Relaxed crystal structures

CrGeS3 (R-3), relaxed in r2SCAN+rVV10:
{"group": "R-3", "cell": {"a": 5.99, "c": 18.694}, "sites": [["Cr", "6c", 0, 0, 0.1661], ["Ge", "6c", 0, 0, 0.4382], ["S", "18f", 0.0021, 0.3679, 0.4174]]}

CrSiS3 (R-3), relaxed in r2SCAN+rVV10:
{"group": "R-3", "cell": {"a": 5.892, "c": 18.809}, "sites": [["Cr", "6c", 0, 0, 0.1663], ["Si", "6c", 0, 0, 0.4413], ["S", "18f", 0.0014, 0.3557, 0.4177]]}

CrGeSe3 (R-3), relaxed in r2SCAN+rVV10:
{"group": "R-3", "cell": {"a": 6.33, "c": 19.504}, "sites": [["Cr", "6c", 0, 0, 0.166], ["Ge", "6c", 0, 0, 0.4401], ["Se", "18f", 0.0022, 0.3695, 0.4169]]}

CrSnSe3 (R-3), relaxed in r2SCAN+rVV10:
{"group": "R-3", "cell": {"a": 6.551, "c": 19.317}, "sites": [["Cr", "6c", 0, 0, 0.1656], ["Sn", "6c", 0, 0, 0.4301], ["Se", "18f", 0.004, 0.3924, 0.4166]]}
